Relaxed point defects in CdCuAlTe3 (I-42d)

Each is one defect in a periodic cell, named by the atoms that it adds and removes. Nearby atoms may have rearranged, and its site needn't be the most stable one. Unless it was free, the lattice is the bulk crystal's, which may come from another functional.

One Te vacancy (Al16Cd16Cu16Te47, charge +2), relaxed in r2SCAN+rVV10:
95
Lattice="0 12.2996 0 12.2996 6.1498 0 3.0749 -3.0749 -18.637" pbc="T T T"
Cd 3.084 3.044 -18.63
Cd 12.235 6.207 -18.624
Cd 12.413 12.309 -18.62
Te 10.807 1.565 -16.929
Te 7.721 4.618 -16.856
Te 13.819 4.676 -16.878
Te 4.527 7.647 -16.942
Te 4.63 1.465 -16.846
Te 10.632 7.724 -16.803
Te 13.897 10.748 -16.846
Cu 2.99 0.042 -15.465
Al 6.158 3.084 -15.427
Al 12.309 3.102 -15.418
Cu 3.091 6.147 -15.407
Cu 9.176 6.123 -15.391
Al 12.299 9.246 -15.425
Cu 9.623 12.663 -15.098
Al 5.585 8.727 -14.878
Te 7.711 1.52 -13.973
Te 4.562 4.596 -13.957
Te 10.699 4.617 -13.965
Te 13.869 7.697 -13.968
Te 4.544 10.887 -14
Te 13.882 13.826 -13.98
Te 7.713 7.634 -13.888
Te 10.702 10.733 -13.934
Cu 3.169 9.196 -12.614
Cu 9.238 3.042 -12.541
Cu 3.07 3.062 -12.526
Al 12.314 6.123 -12.493
Cu 9.207 9.213 -12.475
Al 12.312 12.288 -12.472
Al 6.17 6.033 -12.399
Al 6.185 12.297 -12.426
Te 4.573 1.551 -11.077
Te 13.903 4.54 -11.124
Te 4.592 7.668 -11.082
Te 10.737 7.676 -11.085
Te 13.876 10.725 -11.074
Te 10.743 13.85 -11.079
Te 7.755 4.505 -11.018
Te 7.724 10.727 -11.037
Cd 3.051 -0.021 -9.327
Cd 6.131 3.03 -9.271
Cd 3.057 6.142 -9.296
Cd 9.233 6.144 -9.293
Cd 6.124 9.212 -9.299
Cd 12.284 9.219 -9.318
Cd 9.247 12.312 -9.29
Cd 12.312 15.378 -9.325
Te 1.51 1.502 -7.564
Te 10.805 4.641 -7.556
Te 1.51 7.659 -7.554
Te 7.661 7.656 -7.561
Te 4.627 10.804 -7.558
Te 4.628 4.641 -7.548
Te 10.79 10.787 -7.546
Te 7.681 13.793 -7.528
Al 3.069 9.234 -6.152
Al 3.056 3.078 -6.144
Cu 6.148 6.15 -6.124
Cu 12.3 6.159 -6.113
Al 9.208 9.233 -6.142
Cu 6.151 12.29 -6.109
Cu 12.306 12.299 -6.11
Al 9.247 15.376 -6.14
Te 4.608 1.485 -4.689
Te 1.531 4.663 -4.658
Te 7.707 4.681 -4.694
Te 4.598 7.635 -4.699
Te 10.738 7.629 -4.688
Te 1.534 10.815 -4.677
Te 7.686 10.824 -4.657
Te 10.779 13.786 -4.67
Al 6.155 3.083 -3.288
Cu 3.074 12.31 -3.271
Cu 3.063 6.175 -3.241
Cu 9.219 6.159 -3.227
Al 6.132 9.215 -3.248
Al 12.256 9.221 -3.241
Cu 9.238 12.313 -3.229
Al 12.31 15.376 -3.213
Te 1.529 1.474 -1.813
Te 4.702 4.735 -1.844
Te 1.55 7.648 -1.763
Te 7.717 7.696 -1.794
Te 4.541 10.779 -1.802
Te 10.733 10.794 -1.764
Te 7.78 13.923 -1.818
Te 10.758 16.96 -1.794
Cd 2.793 3.457 -0.404
Cd 6.487 12.048 -0.35
Cd 6.194 6.215 0
Cd 12.223 6.217 -0.007
Cd 3.103 9.166 -0.005

One Te vacancy (Al16Cd16Cu16Te47, charge -2), loosely relaxed in r2SCAN+rVV10:
95
Lattice="0 12.2996 0 12.2996 6.1498 0 3.0749 -3.0749 -18.637" pbc="T T T"
Cd 3.178 2.944 -18.605
Cd 12.122 6.339 -18.589
Cd 6.981 -0.231 -18.516
Cd 8.173 10.012 -17.273
Te 4.808 1.343 -17.022
Te 10.82 1.53 -17.014
Te 10.453 7.927 -16.973
Te 7.701 4.644 -16.911
Te 13.824 4.723 -16.942
Te 4.515 7.619 -16.865
Te 13.858 10.688 -16.921
Al 6.407 9.068 -15.556
Cu 3.19 -0.012 -15.507
Al 6.133 3.034 -15.547
Al 12.338 3.088 -15.527
Cu 3.034 6.06 -15.471
Cu 9.264 6.168 -15.486
Al 12.241 9.151 -15.531
Cu 9.492 12.511 -15.33
Te 7.719 1.476 -14.055
Te 13.887 7.636 -14.069
Te 4.655 10.661 -14.102
Te 4.553 4.539 -14.011
Te 10.721 4.585 -14.04
Te 10.683 10.703 -14.005
Te 13.882 13.803 -14.028
Te 7.747 7.492 -13.856
Cu 3.039 3.015 -12.594
Cu 9.225 3.03 -12.609
Al 12.321 6.106 -12.572
Cu 3.138 9.189 -12.633
Al 6.132 12.214 -12.587
Al 12.287 12.275 -12.557
Al 6.141 6.011 -12.465
Cu 9.205 9.15 -12.535
Te 13.904 4.546 -11.155
Te 4.584 1.509 -11.141
Te 4.568 7.643 -11.098
Te 10.772 7.658 -11.096
Te 7.713 10.709 -11.102
Te 13.854 10.709 -11.12
Te 10.734 13.832 -11.109
Te 7.72 4.457 -11.041
Cd 3.059 -0.015 -9.358
Cd 12.315 15.377 -9.361
Cd 6.095 2.996 -9.281
Cd 3.035 6.134 -9.312
Cd 9.215 6.119 -9.347
Cd 6.12 9.196 -9.344
Cd 12.283 9.219 -9.312
Cd 9.196 12.294 -9.336
Te 1.539 1.515 -7.568
Te 10.808 4.645 -7.573
Te 7.677 7.655 -7.577
Te 4.631 10.805 -7.583
Te 10.756 10.794 -7.56
Te 4.619 4.649 -7.543
Te 1.509 7.684 -7.541
Te 7.682 13.794 -7.526
Al 3.078 3.075 -6.088
Cu 6.148 6.173 -6.096
Cu 12.319 6.16 -6.099
Al 9.201 9.229 -6.095
Al 3.072 9.269 -6.109
Cu 6.127 12.304 -6.085
Cu 12.266 12.316 -6.107
Al 9.245 15.394 -6.122
Te 1.495 4.662 -4.673
Te 7.713 4.679 -4.678
Te 10.772 7.65 -4.656
Te 4.625 7.712 -4.658
Te 4.612 1.5 -4.633
Te 7.669 10.82 -4.638
Te 1.564 10.856 -4.618
Te 10.745 13.801 -4.639
Cu 3.019 6.224 -3.298
Al 6.219 3.076 -3.158
Cu 9.229 6.171 -3.201
Cu 9.133 12.401 -3.154
Al 12.296 15.402 -3.184
Al 12.304 9.217 -3.118
Al 6.074 9.334 -3.074
Cu 3.106 12.309 -3.077
Te 4.58 4.723 -1.925
Te 1.532 7.664 -1.765
Te 7.703 7.708 -1.764
Te 10.707 10.829 -1.769
Te 1.659 1.664 -1.666
Te 7.494 13.682 -1.664
Te 10.757 16.966 -1.744
Te 4.73 10.983 -1.555
Cd 9.217 15.206 -0.16
Cd 6.089 6.143 -0.07
Cd 3.07 9.322 -0.075
Cd 0.07 0.071 -0.015

One Te vacancy (Al16Cd16Cu16Te47, charge +1, atomic moments summing to 0.5 μB), relaxed in r2SCAN+rVV10:
95
Lattice="0 12.2996 0 12.2996 6.1498 0 3.0749 -3.0749 -18.637" pbc="T T T"
Cd 15.26 3.089 -18.635
Cd 12.22 6.211 -18.607
Cd 15.363 9.233 -18.593
Cd 12.446 12.292 -18.587
Te 4.696 7.8 -17.04
Te 10.804 1.565 -16.934
Te 7.723 4.62 -16.874
Te 13.818 4.685 -16.881
Te 4.61 1.479 -16.84
Te 10.643 7.742 -16.787
Te 13.984 10.841 -16.767
Cu 2.99 0.027 -15.425
Al 6.18 3.073 -15.434
Al 12.294 3.123 -15.424
Cu 9.158 6.134 -15.38
Cu 3.332 6.357 -15.383
Al 12.327 9.29 -15.439
Cu 9.62 12.67 -15.094
Al 5.027 8.204 -14.412
Te 4.642 10.867 -14.12
Te 7.715 1.524 -13.953
Te 4.606 4.601 -13.952
Te 10.689 4.629 -13.966
Te 7.661 7.649 -13.956
Te 13.865 7.714 -13.974
Te 13.873 13.853 -13.984
Te 10.687 10.728 -13.936
Cu 3.293 9.183 -12.68
Cu 9.243 3.046 -12.531
Cu 3.075 3.081 -12.538
Al 12.317 6.131 -12.502
Cu 9.149 9.176 -12.515
Al 6.124 12.263 -12.479
Al 12.299 12.292 -12.492
Al 6.254 6.063 -12.42
Te 13.944 4.538 -11.173
Te 4.574 1.565 -11.087
Te 10.729 7.69 -11.102
Te 7.713 10.737 -11.066
Te 13.878 10.744 -11.084
Te 10.754 13.855 -11.071
Te 7.767 4.498 -10.989
Te 4.631 7.657 -11.043
Cd 3.052 -0.017 -9.359
Cd 12.346 15.416 -9.36
Cd 6.125 3.023 -9.272
Cd 3.046 6.153 -9.291
Cd 9.252 6.155 -9.3
Cd 6.152 9.233 -9.29
Cd 12.288 9.217 -9.339
Cd 9.231 12.303 -9.319
Te 1.513 1.496 -7.578
Te 4.617 4.638 -7.553
Te 10.816 4.639 -7.56
Te 1.5 7.678 -7.556
Te 7.678 7.66 -7.555
Te 4.622 10.815 -7.565
Te 10.79 10.791 -7.563
Te 7.684 13.786 -7.532
Al 3.073 9.24 -6.153
Al 9.249 15.375 -6.15
Al 3.055 3.069 -6.149
Cu 6.144 6.151 -6.138
Cu 12.305 6.162 -6.112
Al 9.222 9.239 -6.142
Cu 6.151 12.289 -6.108
Cu 12.298 12.304 -6.119
Te 4.608 1.482 -4.683
Te 1.524 4.657 -4.674
Te 7.695 4.675 -4.706
Te 4.604 7.636 -4.704
Te 10.746 7.638 -4.684
Te 1.538 10.816 -4.671
Te 7.695 10.827 -4.657
Te 10.771 13.784 -4.673
Al 6.162 3.074 -3.277
Cu 3.073 6.151 -3.261
Cu 3.072 12.314 -3.251
Cu 9.202 6.167 -3.248
Al 6.137 9.219 -3.249
Al 12.259 9.232 -3.225
Cu 9.237 12.316 -3.212
Al 12.306 15.373 -3.213
Te 1.502 1.468 -1.805
Te 4.687 4.709 -1.837
Te 1.537 7.612 -1.798
Te 7.713 7.695 -1.792
Te 4.539 10.756 -1.806
Te 7.779 13.918 -1.787
Te 10.724 16.948 -1.819
Te 10.731 10.802 -1.741
Cd 2.764 3.442 -0.379
Cd 6.467 12.028 -0.335
Cd 6.18 6.205 -0.005
Cd 3.05 9.136 -0.018

One Te vacancy (Al16Cd16Cu16Te47, charge -1, atomic moments summing to 0.5 μB), relaxed in r2SCAN+rVV10:
95
Lattice="0 12.2996 0 12.2996 6.1498 0 3.0749 -3.0749 -18.637" pbc="T T T"
Cd 3.17 2.947 -18.62
Cd 12.13 6.303 -18.61
Cd 6.629 -0.34 -18.513
Cd 8.256 9.804 -17.767
Te 4.783 1.349 -16.981
Te 10.837 1.544 -16.996
Te 10.483 7.912 -16.966
Te 7.71 4.651 -16.902
Te 13.819 4.725 -16.936
Te 4.549 7.657 -16.889
Te 13.896 10.706 -16.916
Al 6.382 9.194 -15.684
Cu 3.154 -0.013 -15.49
Al 6.161 3.043 -15.526
Al 12.336 3.105 -15.499
Cu 3.069 6.096 -15.461
Cu 9.264 6.183 -15.48
Al 12.261 9.182 -15.52
Cu 9.597 12.608 -15.207
Te 13.895 7.656 -14.062
Te 4.673 10.686 -14.131
Te 7.733 1.511 -14.017
Te 4.57 4.561 -14.02
Te 10.715 4.608 -14.031
Te 7.742 7.622 -13.971
Te 10.715 10.718 -13.976
Te 13.899 13.825 -14.029
Cu 3.058 3.038 -12.581
Cu 9.242 3.054 -12.574
Al 12.324 6.126 -12.563
Cu 3.151 9.208 -12.63
Al 6.14 12.235 -12.575
Al 6.154 6.1 -12.534
Cu 9.203 9.176 -12.533
Al 12.312 12.3 -12.54
Te 13.918 4.562 -11.157
Te 4.586 1.52 -11.136
Te 7.727 4.549 -11.091
Te 4.583 7.671 -11.108
Te 10.759 7.676 -11.103
Te 7.715 10.725 -11.096
Te 13.87 10.724 -11.11
Te 10.75 13.853 -11.096
Cd 3.08 -0.02 -9.339
Cd 6.13 3.048 -9.331
Cd 3.058 6.143 -9.314
Cd 9.23 6.134 -9.325
Cd 6.141 9.197 -9.331
Cd 12.293 9.22 -9.319
Cd 9.219 12.298 -9.328
Cd 12.339 15.384 -9.342
Te 1.535 1.505 -7.565
Te 10.803 4.634 -7.556
Te 4.633 10.78 -7.556
Te 7.669 13.807 -7.553
Te 4.63 4.641 -7.549
Te 1.504 7.653 -7.529
Te 7.676 7.652 -7.549
Te 10.767 10.789 -7.548
Al 3.08 3.069 -6.101
Cu 6.142 6.164 -6.087
Cu 12.318 6.153 -6.097
Al 3.074 9.226 -6.102
Al 9.206 9.234 -6.09
Cu 6.136 12.308 -6.096
Cu 12.258 12.31 -6.069
Al 9.225 15.382 -6.116
Te 1.518 4.658 -4.654
Te 10.773 7.643 -4.652
Te 4.605 1.484 -4.634
Te 7.685 4.66 -4.647
Te 4.624 7.672 -4.621
Te 1.552 10.82 -4.632
Te 7.667 10.831 -4.629
Te 10.708 13.783 -4.609
Cu 3.067 6.155 -3.227
Cu 9.219 6.169 -3.211
Al 12.292 15.376 -3.187
Al 6.191 3.045 -3.137
Al 12.299 9.223 -3.14
Al 6.094 9.313 -3.097
Cu 3.095 12.277 -3.135
Cu 9.102 12.386 -3.107
Te 4.566 4.621 -1.79
Te 1.541 7.643 -1.769
Te 7.692 7.691 -1.766
Te 10.71 10.815 -1.761
Te 10.728 16.937 -1.765
Te 1.594 1.556 -1.712
Te 4.681 10.944 -1.591
Te 7.446 13.668 -1.578
Cd 3.059 9.277 -0.069
Cd 9.227 15.212 -0.133
Cd 6.103 6.152 -0.044
Cd 12.288 6.181 -0.01

One Al vacancy (Al15Cd16Cu16Te48, charge -3), relaxed in r2SCAN+rVV10:
95
Lattice="0 12.2996 0 12.2996 6.1498 0 3.0749 -3.0749 -18.637" pbc="T T T"
Te 4.58 1.535 -16.88
Te 10.724 1.528 -16.866
Te 7.713 4.633 -16.893
Te 13.878 4.62 -16.863
Te 4.589 7.672 -16.884
Te 10.738 7.672 -16.881
Te 7.717 10.764 -16.881
Te 13.864 10.773 -16.877
Cu 3.089 0 -15.422
Al 6.15 3.087 -15.448
Al 12.302 3.072 -15.431
Cu 9.223 6.148 -15.435
Cu 3.07 6.158 -15.43
Al 6.144 9.225 -15.436
Al 12.303 9.219 -15.441
Cu 9.216 12.295 -15.429
Te 7.736 1.542 -13.984
Te 4.567 4.626 -13.978
Te 10.718 4.622 -13.973
Te 7.732 7.678 -13.977
Te 13.887 7.679 -13.976
Te 4.559 10.756 -13.956
Te 10.713 10.759 -13.981
Te 13.892 13.842 -13.962
Al 6.156 0.004 -12.492
Cu 3.077 3.08 -12.542
Cu 9.219 3.083 -12.531
Al 12.324 6.129 -12.468
Al 6.129 6.172 -12.467
Cu 3.075 9.22 -12.468
Cu 9.232 9.21 -12.53
Al 12.295 12.297 -12.492
Te 4.573 1.553 -11.092
Te 7.71 4.596 -11.075
Te 10.742 7.7 -11.074
Te 7.715 10.73 -11.09
Te 13.878 10.751 -11.089
Te 10.737 13.868 -11.088
Te 13.865 4.602 -11.025
Te 4.587 7.696 -11.021
Cd 6.124 3.072 -9.289
Cd 9.226 6.148 -9.274
Cd 12.325 9.229 -9.291
Cd 9.225 12.299 -9.311
Cd 3.234 -0.085 -9.212
Cd 2.916 6.238 -9.207
Cd 6.055 9.383 -9.214
Cd 12.392 15.22 -9.212
Te 1.533 1.492 -7.564
Te 10.81 4.64 -7.564
Te 4.622 4.663 -7.559
Te 7.644 7.665 -7.568
Te 10.776 10.792 -7.545
Te 7.678 13.813 -7.545
Te 1.641 7.786 -7.4
Te 4.512 10.674 -7.404
Cu 6.102 12.246 -6.209
Cu 12.348 12.364 -6.211
Al 3.076 3.078 -6.14
Al 9.191 9.227 -6.132
Al 9.262 15.378 -6.131
Cu 12.329 6.131 -6.043
Cu 6.128 6.179 -6.042
Te 4.564 7.705 -4.752
Te 1.586 10.751 -4.75
Te 4.61 1.466 -4.681
Te 1.54 4.686 -4.681
Te 7.703 4.657 -4.67
Te 10.752 7.65 -4.673
Te 7.663 10.81 -4.666
Te 10.789 13.793 -4.665
Cu 3.148 6.197 -3.278
Al 6.1 9.112 -3.288
Cu 3.005 12.26 -3.277
Cu 9.226 12.303 -3.257
Al 12.354 15.49 -3.287
Al 6.139 3.069 -3.238
Cu 9.23 6.154 -3.215
Al 12.314 9.235 -3.236
Te 1.563 1.516 -1.783
Te 4.59 4.636 -1.783
Te 1.558 7.676 -1.824
Te 7.733 7.674 -1.759
Te 4.597 10.777 -1.825
Te 10.754 10.802 -1.782
Te 7.697 13.802 -1.783
Te 10.722 16.928 -1.756
Cd 0.031 6.188 -0.052
Cd 3.074 9.233 -0.068
Cd 6.123 12.261 -0.051
Cd 3.075 3.078 -0.023
Cd 12.296 6.149 -0.042
Cd 6.159 6.152 -0.044
Cd 9.251 9.226 -0.015
Cd 9.205 15.371 -0.015

One Al vacancy (Al15Cd16Cu16Te48, charge -2, atomic moments summing to 0.7 μB), relaxed in r2SCAN+rVV10:
95
Lattice="0 12.2996 0 12.2996 6.1498 0 3.0749 -3.0749 -18.637" pbc="T T T"
Te 4.58 1.531 -16.878
Te 10.727 1.525 -16.872
Te 7.714 4.635 -16.891
Te 13.876 4.624 -16.87
Te 4.586 7.67 -16.883
Te 10.733 7.671 -16.878
Te 7.718 10.769 -16.88
Te 13.865 10.772 -16.875
Cu 3.084 0.001 -15.421
Al 6.15 3.088 -15.446
Al 12.303 3.072 -15.433
Cu 9.222 6.148 -15.429
Cu 3.069 6.157 -15.428
Al 6.143 9.227 -15.436
Al 12.301 9.218 -15.439
Cu 9.219 12.297 -15.428
Te 7.737 1.544 -13.984
Te 4.564 4.625 -13.975
Te 10.721 4.621 -13.973
Te 7.73 7.681 -13.976
Te 13.887 7.68 -13.972
Te 4.555 10.757 -13.959
Te 10.712 10.76 -13.979
Te 13.892 13.841 -13.963
Al 6.156 0.004 -12.498
Cu 3.077 3.079 -12.537
Cu 9.224 3.083 -12.533
Al 12.325 6.127 -12.469
Al 6.127 6.173 -12.471
Cu 3.075 9.22 -12.472
Cu 9.229 9.213 -12.531
Al 12.295 12.297 -12.495
Te 4.572 1.549 -11.087
Te 7.71 4.595 -11.081
Te 10.742 7.702 -11.078
Te 7.713 10.731 -11.089
Te 13.879 10.754 -11.084
Te 10.737 13.868 -11.086
Te 13.868 4.596 -11.021
Te 4.585 7.699 -11.019
Cd 6.126 3.076 -9.304
Cd 9.226 6.149 -9.294
Cd 12.325 9.225 -9.304
Cd 9.226 12.299 -9.318
Cd 3.246 -0.104 -9.218
Cd 2.905 6.256 -9.214
Cd 6.043 9.396 -9.227
Cd 12.403 15.207 -9.224
Te 1.543 1.485 -7.569
Te 10.812 4.636 -7.574
Te 4.614 4.67 -7.567
Te 7.641 7.669 -7.579
Te 10.785 10.792 -7.55
Te 7.669 13.811 -7.55
Te 1.639 7.795 -7.369
Te 4.512 10.66 -7.373
Cu 6.108 12.236 -6.206
Cu 12.342 12.369 -6.205
Al 3.078 3.078 -6.143
Cu 12.332 6.126 -6.065
Cu 6.128 6.181 -6.065
Al 9.204 9.22 -6.149
Al 9.247 15.386 -6.148
Te 4.618 1.467 -4.685
Te 1.537 4.685 -4.685
Te 7.691 4.674 -4.67
Te 10.765 7.632 -4.674
Te 4.567 7.69 -4.733
Te 1.586 10.766 -4.728
Te 7.682 10.81 -4.671
Te 10.771 13.796 -4.672
Cu 3.139 6.192 -3.269
Al 6.109 9.143 -3.279
Cu 3.017 12.268 -3.267
Al 12.346 15.459 -3.277
Al 6.137 3.07 -3.234
Cu 9.23 6.154 -3.213
Al 12.316 9.234 -3.234
Cu 9.227 12.305 -3.246
Te 1.562 1.51 -1.786
Te 4.591 4.643 -1.785
Te 1.555 7.669 -1.814
Te 7.727 7.671 -1.772
Te 4.598 10.781 -1.816
Te 10.752 10.796 -1.783
Te 7.698 13.807 -1.784
Te 10.729 16.929 -1.769
Cd 3.072 9.232 -0.054
Cd 3.075 3.079 -0.016
Cd 12.294 6.146 -0.032
Cd 0.021 6.177 -0.038
Cd 6.16 6.156 -0.034
Cd 9.241 9.228 -0.011
Cd 6.13 12.271 -0.039
Cd 9.214 15.369 -0.011

One interstitial Te atom (Al16Cd16Cu16Te49, charge -2), loosely relaxed in r2SCAN+rVV10:
97
Lattice="0 12.2996 0 12.2996 6.1498 0 3.0749 -3.0749 -18.637" pbc="T T T"
Cd 6.133 -0.056 -18.614
Cd 15.29 3.073 -18.629
Cd 15.281 9.269 -18.569
Cd 12.241 12.305 -18.562
Te 11.652 2.648 -18.047
Te 10.781 7.542 -16.955
Te 4.652 1.586 -16.896
Te 4.575 7.626 -16.908
Te 7.689 10.671 -16.884
Te 7.749 4.601 -16.831
Te 13.782 10.784 -16.77
Te 14.165 4.815 -16.738
Al 12.472 3.029 -15.5
Al 6.181 3.057 -15.386
Cu 9.288 6.124 -15.417
Cu 3.088 6.162 -15.375
Al 12.213 9.106 -15.391
Al 6.125 9.153 -15.421
Cu 3.299 0.133 -15.296
Te 11.121 13.128 -15.23
Cu 8.999 11.805 -15.061
Te 4.53 4.553 -13.961
Te 10.804 4.596 -14.015
Te 7.682 7.557 -13.974
Te 7.709 1.483 -13.917
Te 13.912 7.668 -13.932
Te 4.671 10.786 -13.907
Te 14.218 13.993 -13.85
Te 10.559 10.195 -13.691
Al 12.166 12.41 -12.957
Cu 9.285 3.063 -12.579
Cu 3.014 3.096 -12.463
Al 6.11 6.069 -12.492
Al 12.314 6.105 -12.503
Al 6.165 0.017 -12.406
Cu 3.311 9.296 -12.361
Cu 9.034 8.814 -12.233
Te 13.737 10.852 -11.237
Te 7.736 4.535 -11.113
Te 10.762 13.825 -11.147
Te 4.533 1.561 -11.029
Te 13.909 4.58 -11.049
Te 4.69 7.66 -10.965
Te 7.73 10.707 -11.014
Te 10.761 7.502 -10.889
Cd 2.982 6.089 -9.405
Cd 12.334 9.29 -9.419
Cd 12.271 15.341 -9.377
Cd 3.024 0.021 -9.268
Cd 6.129 3.102 -9.333
Cd 9.288 12.322 -9.343
Cd 9.157 5.992 -9.201
Cd 6.214 9.213 -9.23
Te 4.597 4.667 -7.576
Te 1.507 7.646 -7.595
Te 4.639 10.805 -7.565
Te 10.799 10.774 -7.573
Te 7.696 13.847 -7.601
Te 1.484 1.57 -7.544
Te 10.817 4.578 -7.491
Te 7.696 7.631 -7.473
Al 3.07 9.214 -6.197
Cu 6.151 12.373 -6.179
Al 3.077 3.094 -6.127
Cu 6.116 6.128 -6.085
Cu 12.298 6.179 -6.101
Al 9.258 9.239 -6.108
Cu 12.297 12.296 -6.134
Al 9.234 15.343 -6.083
Te 7.713 10.915 -4.75
Te 4.625 1.503 -4.68
Te 1.53 4.675 -4.672
Te 4.561 7.649 -4.697
Te 1.589 10.821 -4.727
Te 7.687 4.653 -4.645
Te 10.771 7.648 -4.631
Te 10.785 13.748 -4.649
Al 6.093 9.363 -3.365
Al 12.398 15.354 -3.268
Al 6.171 3.056 -3.183
Cu 3.054 6.154 -3.217
Cu 9.222 6.156 -3.19
Al 12.305 9.251 -3.175
Cu 3.06 12.342 -3.246
Cu 9.243 12.283 -3.182
Te 7.562 7.796 -1.981
Te 10.84 16.856 -1.882
Te 1.534 1.496 -1.776
Te 4.54 4.581 -1.804
Te 4.552 10.82 -1.809
Te 1.554 7.621 -1.741
Te 10.725 10.756 -1.724
Te 7.713 13.794 -1.739
Cd 5.998 6.183 -0.109
Cd 9.29 8.964 -0.017
Cd 3.115 9.193 -0.002
Cd 6.176 12.209 -0.002

One interstitial Te atom (Al16Cd16Cu16Te49, charge -1, atomic moments summing to 0.6 μB), loosely relaxed in r2SCAN+rVV10:
97
Lattice="0 12.2996 0 12.2996 6.1498 0 3.0749 -3.0749 -18.637" pbc="T T T"
Cd 6.136 -0.044 -18.618
Cd 15.312 3.089 -18.623
Cd 15.32 9.255 -18.59
Te 11.532 2.47 -17.902
Te 4.647 1.575 -16.893
Te 4.575 7.631 -16.911
Te 10.768 7.573 -16.926
Te 7.673 10.67 -16.882
Te 7.733 4.618 -16.827
Te 14.106 4.791 -16.756
Te 13.817 10.769 -16.792
Al 6.168 3.064 -15.396
Al 12.465 3.068 -15.422
Cu 9.281 6.126 -15.416
Cu 3.096 6.156 -15.396
Al 12.232 9.13 -15.398
Al 6.11 9.157 -15.419
Cu 3.257 0.12 -15.332
Te 11.098 13.028 -15.309
Cu 8.931 11.827 -15.035
Te 4.532 4.565 -13.96
Te 10.768 4.587 -13.993
Te 7.685 7.574 -13.978
Te 7.692 1.504 -13.905
Te 13.909 7.675 -13.939
Te 4.648 10.796 -13.921
Te 14.205 13.989 -13.878
Te 10.572 10.281 -13.685
Al 12.216 12.422 -12.908
Cu 3.018 3.1 -12.468
Cu 9.253 3.065 -12.549
Al 6.114 6.082 -12.486
Al 12.313 6.112 -12.505
Al 6.139 0.024 -12.408
Cu 3.285 9.304 -12.378
Cu 8.999 8.884 -12.245
Te 13.764 10.864 -11.223
Te 10.764 13.83 -11.159
Te 7.726 4.55 -11.095
Te 13.897 4.587 -11.052
Te 4.526 1.569 -11.027
Te 4.675 7.676 -10.982
Te 7.695 10.728 -11.001
Te 10.754 7.554 -10.939
Cd 3.008 6.1 -9.382
Cd 12.34 9.299 -9.413
Cd 12.285 15.332 -9.369
Cd 3.034 0.012 -9.265
Cd 6.138 3.086 -9.318
Cd 9.294 12.318 -9.346
Cd 9.184 6.027 -9.23
Cd 6.194 9.204 -9.218
Te 1.484 1.562 -7.556
Te 4.608 4.658 -7.57
Te 1.519 7.646 -7.579
Te 10.802 10.781 -7.571
Te 7.705 13.828 -7.592
Te 10.819 4.586 -7.516
Te 7.702 7.624 -7.489
Te 4.637 10.804 -7.55
Al 3.083 9.211 -6.171
Cu 6.164 12.351 -6.161
Al 3.074 3.087 -6.132
Cu 6.132 6.123 -6.09
Cu 12.302 6.169 -6.111
Al 9.262 9.229 -6.119
Cu 12.298 12.301 -6.128
Al 9.239 15.35 -6.099
Te 4.624 1.493 -4.684
Te 1.53 4.671 -4.673
Te 7.697 4.653 -4.65
Te 4.595 7.639 -4.681
Te 1.588 10.823 -4.718
Te 7.713 10.875 -4.733
Te 10.783 13.759 -4.651
Te 10.779 7.64 -4.641
Al 6.135 9.312 -3.311
Al 12.392 15.359 -3.269
Al 6.17 3.056 -3.202
Cu 3.056 6.154 -3.231
Cu 9.235 6.15 -3.202
Al 12.316 9.237 -3.18
Cu 3.078 12.322 -3.239
Cu 9.245 12.276 -3.202
Te 7.63 7.743 -1.901
Te 10.852 16.891 -1.879
Te 1.552 1.489 -1.771
Te 4.535 4.575 -1.818
Te 1.559 7.631 -1.754
Te 4.575 10.796 -1.802
Te 7.697 13.769 -1.766
Te 10.743 10.769 -1.74
Cd 5.944 6.213 -0.129
Cd 9.281 15.298 -0.058
Cd 9.298 9.054 -0.001
Cd 3.105 9.2 -0.01
Cd 6.167 12.221 0.002
